Relaxed structures: Fm-3m ZrN(100) on Pmmn CuTe(001)

7 cells of ZrN(100) on 6 of CuTe(001), with [013] along [210]; the film is strained by +4.5% and −0.4% in the plane and −0.5% along its normal. The learned potential PET-MAD placed the film on the substrate, for up to three pairs of terminations. DFT then relaxed up to 6 Å on each side of the interface, with the rest of the substrate held and the rest of the film rigid, and the same atoms of each slab alone.

The interface (24 Cu, 42 N, 24 Te and 42 Zr atoms), relaxed in r2SCAN+rVV10:
132
Lattice="6.3897 3.9844 0 -6.3897 7.9688 0 0 0 38.4" pbc="T T F"
Te -1.6 3.971 6.642
Te 1.595 3.971 6.642
Te 4.79 3.971 6.642
Te -4.795 7.956 6.642
Te -1.6 7.956 6.642
Te 1.595 7.956 6.642
Cu 1.599 1.978 8.306
Cu -1.596 5.963 8.306
Cu 1.599 5.963 8.306
Cu 4.794 5.963 8.306
Cu -1.596 9.947 8.306
Cu 1.599 9.947 8.306
Cu 0.006 3.976 8.824
Cu 3.2 3.976 8.824
Cu -3.189 7.96 8.824
Cu 0.006 7.96 8.824
Cu 3.2 7.96 8.824
Cu 0.006 11.945 8.824
Te -0.003 1.985 10.477
Te -3.198 5.969 10.477
Te -0.003 5.969 10.477
Te 3.192 5.969 10.477
Te -3.198 9.953 10.477
Te -0.003 9.953 10.477
Te -1.589 3.989 13.562
Te 1.591 3.998 13.623
Te 4.792 3.979 13.615
Te -4.785 7.976 13.648
Te -1.59 7.981 13.611
Te 1.61 7.961 13.608
Cu -1.606 2.004 15.175
Cu 1.598 2.01 15.243
Cu -4.775 5.966 15.23
Cu -1.597 5.975 15.178
Cu -1.589 9.963 15.207
Cu 1.609 5.983 15.256
Cu -3.147 3.959 15.725
Cu -0.049 4.028 15.735
Cu 0.024 7.992 15.738
Cu -0.015 0.051 15.769
Cu 3.187 3.968 15.752
Cu -3.165 7.929 15.77
Te -0.039 2.105 17.423
Te -3.16 5.869 17.425
Te 3.188 5.894 17.448
Te 0.017 6.082 17.449
Te -3.182 9.898 17.425
Te 0.012 10.031 17.421
Zr 1.652 5.943 20.285
N 0.288 0.785 20.429
Zr -0.17 3.095 20.367
N 2.096 3.676 20.402
Zr 4.376 4.235 20.373
Zr -2.917 4.805 20.366
N -0.663 5.333 20.443
N 3.968 6.548 20.444
N -3.368 7.119 20.431
Zr -1.07 7.652 20.37
N 1.208 8.212 20.4
Zr -3.81 9.359 20.358
N -1.544 9.925 20.439
Zr 0.725 10.496 20.353
N 4.391 4.238 22.53
N 1.652 5.943 22.518
N -1.086 7.647 22.531
Zr 0.289 0.815 22.641
N -0.174 3.093 22.555
Zr 2.103 3.678 22.64
N -2.91 4.808 22.552
Zr -0.621 5.367 22.642
Zr 3.925 6.519 22.643
Zr -3.373 7.085 22.64
Zr 1.201 8.209 22.64
N -3.825 9.361 22.559
Zr -1.542 9.926 22.646
N 0.741 10.493 22.556
N 0.283 0.82 24.899
Zr -0.173 3.097 24.899
N 2.109 3.666 24.899
Zr 4.391 4.235 24.899
Zr -2.912 4.804 24.899
N -0.63 5.373 24.899
Zr 1.652 5.943 24.899
N 3.934 6.512 24.899
N -3.368 7.081 24.899
Zr -1.086 7.65 24.899
N 1.196 8.219 24.899
Zr -3.825 9.358 24.899
N -1.542 9.927 24.899
Zr 0.74 10.496 24.899
Zr 0.283 0.82 27.178
N -0.173 3.097 27.178
Zr 2.109 3.666 27.178
N 4.391 4.235 27.178
N -2.912 4.804 27.178
Zr -0.63 5.373 27.178
N 1.652 5.943 27.178
Zr 3.934 6.512 27.178
Zr -3.368 7.081 27.178
N -1.086 7.65 27.178
Zr 1.196 8.219 27.178
N -3.825 9.358 27.178
Zr -1.542 9.927 27.178
N 0.74 10.496 27.178
Zr -0.173 3.097 29.44
Zr 4.391 4.235 29.44
Zr -2.912 4.804 29.44
Zr 1.652 5.943 29.44
Zr -1.086 7.65 29.44
Zr -3.825 9.358 29.44
Zr 0.739 10.496 29.44
N 0.284 0.818 29.475
N 2.11 3.664 29.475
N -0.629 5.372 29.475
N 3.935 6.51 29.475
N -3.367 7.08 29.475
N 1.197 8.218 29.475
N -1.542 9.926 29.475
Zr 0.283 0.819 31.611
Zr 2.109 3.665 31.611
Zr -0.63 5.372 31.611
Zr 3.935 6.511 31.611
Zr -3.368 7.08 31.611
Zr 1.196 8.219 31.611
Zr -1.542 9.926 31.611
N -0.172 3.096 31.787
N 4.392 4.234 31.787
N -2.91 4.803 31.787
N 1.654 5.942 31.787
N -1.084 7.649 31.787
N -3.823 9.357 31.787
N 0.741 10.496 31.787

The strained slab of Fm-3m ZrN(100) alone (42 N and 42 Zr atoms), relaxed in r2SCAN+rVV10:
84
Lattice="6.3897 3.9844 0 -6.3897 7.9688 0 0 0 25.6" pbc="T T F"
N 0.288 0.823 7.092
N 2.114 3.669 7.092
N -0.625 5.377 7.092
N 3.94 6.515 7.092
N -3.363 7.084 7.092
N 1.201 8.223 7.092
N -1.537 9.93 7.092
Zr -0.168 3.099 7.238
Zr 4.396 4.238 7.238
Zr -2.906 4.807 7.238
Zr 1.658 5.946 7.238
Zr -1.081 7.653 7.238
Zr -3.819 9.361 7.238
Zr 0.745 10.499 7.238
Zr 0.288 0.823 9.422
N -0.168 3.099 9.364
Zr 2.114 3.669 9.422
N 4.396 4.238 9.364
N -2.906 4.807 9.364
Zr -0.624 5.377 9.422
N 1.658 5.946 9.364
Zr 3.939 6.515 9.422
Zr -3.363 7.084 9.422
N -1.081 7.653 9.364
Zr 1.201 8.223 9.422
N -3.819 9.361 9.364
Zr -1.537 9.93 9.422
N 0.745 10.499 9.364
N 0.288 0.823 11.661
Zr -0.168 3.1 11.661
N 2.114 3.669 11.661
Zr 4.396 4.238 11.661
Zr -2.906 4.808 11.661
N -0.624 5.377 11.661
Zr 1.658 5.946 11.661
N 3.94 6.515 11.661
N -3.363 7.084 11.661
Zr -1.081 7.654 11.661
N 1.201 8.223 11.661
Zr -3.819 9.361 11.661
N -1.537 9.93 11.661
Zr 0.745 10.5 11.661
Zr 0.288 0.823 13.94
N -0.168 3.1 13.94
Zr 2.114 3.669 13.94
N 4.396 4.238 13.94
N -2.906 4.808 13.94
Zr -0.624 5.377 13.94
N 1.658 5.946 13.94
Zr 3.94 6.515 13.94
Zr -3.363 7.084 13.94
N -1.081 7.654 13.94
Zr 1.201 8.223 13.94
N -3.819 9.361 13.94
Zr -1.537 9.93 13.94
N 0.745 10.5 13.94
N 0.289 0.822 16.237
Zr -0.168 3.1 16.202
N 2.115 3.668 16.237
Zr 4.396 4.239 16.202
Zr -2.907 4.808 16.202
N -0.623 5.375 16.237
Zr 1.658 5.946 16.202
N 3.941 6.514 16.237
N -3.362 7.083 16.237
Zr -1.081 7.654 16.202
N 1.202 8.221 16.237
Zr -3.819 9.361 16.202
N -1.536 9.929 16.237
Zr 0.745 10.5 16.202
Zr 0.289 0.822 18.373
Zr 2.114 3.668 18.373
Zr -0.624 5.376 18.373
Zr 3.94 6.514 18.373
Zr -3.363 7.083 18.373
Zr 1.201 8.222 18.373
Zr -1.537 9.93 18.373
N -0.166 3.099 18.549
N 4.398 4.238 18.549
N -2.905 4.807 18.549
N 1.659 5.945 18.549
N -1.079 7.653 18.549
N -3.818 9.361 18.549
N 0.746 10.499 18.549
